Relaxed crystal structures

K2Cr2HAsO10 (P31), relaxed in r2SCAN+rVV10:
{"group": "P3_1", "cell": {"a": 7.599, "c": 14.34}, "sites": [["K", "3a", -0.0014, 0.3878, 0], ["K", "3a", 0.4529, 0.0043, 0.1731], ["Cr", "3a", 0.0015, 0.4204, 0.2412], ["Cr", "3a", 0.4356, 0.0139, 0.4264], ["H", "3a", 0.038, 0.0621, 0.5439], ["As", "3a", 0.0168, 0.8836, 0.0186], ["O", "3a", 0.0665, 0.0464, 0.6127], ["O", "3a", 0.0885, 0.6057, 0.6867], ["O", "3a", 0.1097, 0.0106, 0.1153], ["O", "3a", 0.1305, 0.6181, 0.1779], ["O", "3a", 0.1783, 0.3593, 0.2982], ["O", "3a", 0.1532, 0.3948, 0.8153], ["O", "3a", 0.358, 0.169, 0.3607], ["O", "3a", 0.3768, 0.144, 0.8429], ["O", "3a", 0.5435, 0.4176, 0.6536], ["O", "3a", 0.5487, 0.3935, 0.1664]]}

CrO(OH) (Pmn21), relaxed in PBEsol:
{"group": "Pmn2_1", "cell": {"a": 2.872, "b": 4.327, "c": 4.858}, "sites": [["Cr", "2a", 0, 0.2386, 0], ["O", "2a", 0, 0.4824, 0.3549], ["O", "2a", 0, 0.0167, 0.6504], ["H", "2a", 0, 0.2831, 0.487]]}

Al3CrO4(OH)4 (Pm), relaxed in r2SCAN+rVV10:
{"group": "Pm", "cell": {"a": 4.738, "b": 5.731, "c": 4.234, "beta": 89.88}, "sites": [["Cr", "1a", 0, 0, 0.232], ["Al", "1b", -0.0058, 0.5, 0.2221], ["Al", "2c", 0.4984, 0.2526, 0.7708], ["O", "1a", 0.3603, 0, 0.4992], ["O", "1b", 0.3504, 0.5, 0.4957], ["O", "2c", 0.8478, 0.2603, 0.5034], ["O", "1a", 0.6476, 0, -0.0057], ["O", "1b", 0.6541, 0.5, -0.0004], ["O", "2c", 0.1561, 0.2583, 0.9892], ["H", "1a", 0.484, 0, 0.2997], ["H", "1b", 0.4775, 0.5, 0.3005], ["H", "2c", 0.9792, 0.2593, 0.6968]]}

Co3CrO4(OH)4 (Pm), relaxed in r2SCAN+rVV10:
{"group": "Pm", "cell": {"a": 4.689, "b": 5.716, "c": 4.179, "beta": 90.06}, "sites": [["Cr", "1a", 0, 0, 0.235], ["Co", "1b", 0.0019, 0.5, 0.2403], ["Co", "2c", 0.5017, 0.2531, 0.7556], ["O", "1a", 0.3583, 0, 0.4964], ["O", "1b", 0.3545, 0.5, 0.4893], ["O", "2c", 0.8508, 0.2558, 0.5105], ["O", "1a", 0.6434, 0, 0.0024], ["O", "1b", 0.6472, 0.5, 0.0088], ["O", "2c", 0.1522, 0.2555, 0.9854], ["H", "1a", 0.4866, 0, 0.2892], ["H", "1b", 0.4876, 0.5, 0.2806], ["H", "2c", 0.9866, 0.2596, 0.7153]]}

Co3CrO4(OH)4 (R3), relaxed in r2SCAN+rVV10:
{"group": "R3", "cell": {"a": 6.756, "c": 8.135}, "sites": [["Cr", "3a", 0, 0, 0], ["Co", "9b", 0.169, 0.8337, 0.3357], ["O", "3a", 0, 0, 0.3569], ["O", "3a", 0, 0, 0.6483], ["H", "3a", 0, 0, 0.4942], ["O", "9b", 0.9346, 0.3574, 0.215], ["O", "9b", 0.7313, 0.9759, 0.1228], ["H", "9b", 0.8285, 0.1581, 0.1674]]}

Co3CrO4(OH)4 (P-1), relaxed in r2SCAN+rVV10:
{"group": "P-1", "cell": {"a": 4.73, "b": 4.859, "c": 9.514, "alpha": 90.53, "beta": 90.43, "gamma": 90.33}, "sites": [["Cr", "2i", -0.0053, 0.144, 0.1353], ["Co", "2i", 0.5069, 0.8614, 0.6296], ["Co", "2i", 0.0026, 0.641, 0.3707], ["Co", "2i", 0.5006, 0.3589, 0.867], ["O", "2i", 0.8533, 0.5098, 0.1941], ["O", "2i", 0.6477, 0.504, 0.6912], ["O", "2i", 0.1406, -0.0059, 0.3146], ["O", "2i", 0.3682, 0.9995, 0.8062], ["O", "2i", 0.1517, 0.7983, 0.0587], ["O", "2i", 0.354, 0.1946, 0.5575], ["O", "2i", 0.85, 0.3072, 0.4424], ["O", "2i", 0.6424, 0.6929, 0.9459], ["H", "2i", 0.008, 0.6567, 0.1136], ["H", "2i", 0.4915, 0.3436, 0.6099], ["H", "2i", 0.9865, 0.1569, 0.3941], ["H", "2i", 0.5112, 0.8407, 0.8919]]}

CrO(OH) (Pnma), relaxed in r2SCAN+rVV10:
{"group": "Pbnm", "cell": {"a": 4.441, "b": 9.801, "c": 2.944}, "sites": [["Cr", "4c", 0.0462, 0.8609, 0.25], ["O", "4c", 0.6936, 0.1953, 0.25], ["O", "4c", 0.207, 0.0558, 0.25], ["H", "4c", 0.4182, 0.0949, 0.25]]}

Co3CrO4(OH)4 (P212121), relaxed in r2SCAN+rVV10:
{"group": "P2_12_12_1", "cell": {"a": 4.708, "b": 4.954, "c": 19}, "sites": [["Cr", "4a", -0.002, 0.4665, 0.1906], ["Co", "4a", 0.0071, 0.5379, 0.8107], ["Co", "4a", 0.0093, 0.1602, 0.0602], ["Co", "4a", 0.0036, 0.8388, 0.9399], ["O", "4a", 0.8565, 0.8242, 0.2189], ["O", "4a", 0.1373, 0.1812, 0.7793], ["O", "4a", 0.157, 0.1258, 0.1536], ["O", "4a", 0.8627, 0.8667, 0.8466], ["O", "4a", 0.855, 0.4994, 0.0916], ["O", "4a", 0.1553, 0.4996, 0.9068], ["O", "4a", 0.1512, 0.8218, 0.0318], ["O", "4a", 0.8597, 0.177, 0.9686], ["H", "4a", 0.0186, 0.9832, 0.178], ["H", "4a", 0.9932, 0.0172, 0.8197], ["H", "4a", 0.9922, 0.6465, 0.0648], ["H", "4a", 0.0214, 0.3555, 0.9332]]}

Co3CrO4(OH)4 (P212121), relaxed in r2SCAN:
{"group": "P2_12_12_1", "cell": {"a": 4.72, "b": 4.971, "c": 19.061}, "sites": [["Cr", "4a", -0.0027, 0.4664, 0.1908], ["Co", "4a", 0.0075, 0.5378, 0.8105], ["Co", "4a", 0.01, 0.1602, 0.06], ["Co", "4a", 0.0033, 0.8387, 0.9401], ["O", "4a", 0.8566, 0.8243, 0.2189], ["O", "4a", 0.1374, 0.1811, 0.7793], ["O", "4a", 0.1569, 0.1263, 0.1536], ["O", "4a", 0.8628, 0.8662, 0.8466], ["O", "4a", 0.8551, 0.499, 0.0916], ["O", "4a", 0.1557, 0.5, 0.9069], ["O", "4a", 0.1511, 0.8222, 0.0318], ["O", "4a", 0.8602, 0.1765, 0.9687], ["H", "4a", 0.0199, 0.9849, 0.1777], ["H", "4a", 0.9917, 0.0147, 0.8202], ["H", "4a", 0.9903, 0.6441, 0.0653], ["H", "4a", 0.0233, 0.3573, 0.9329]]}
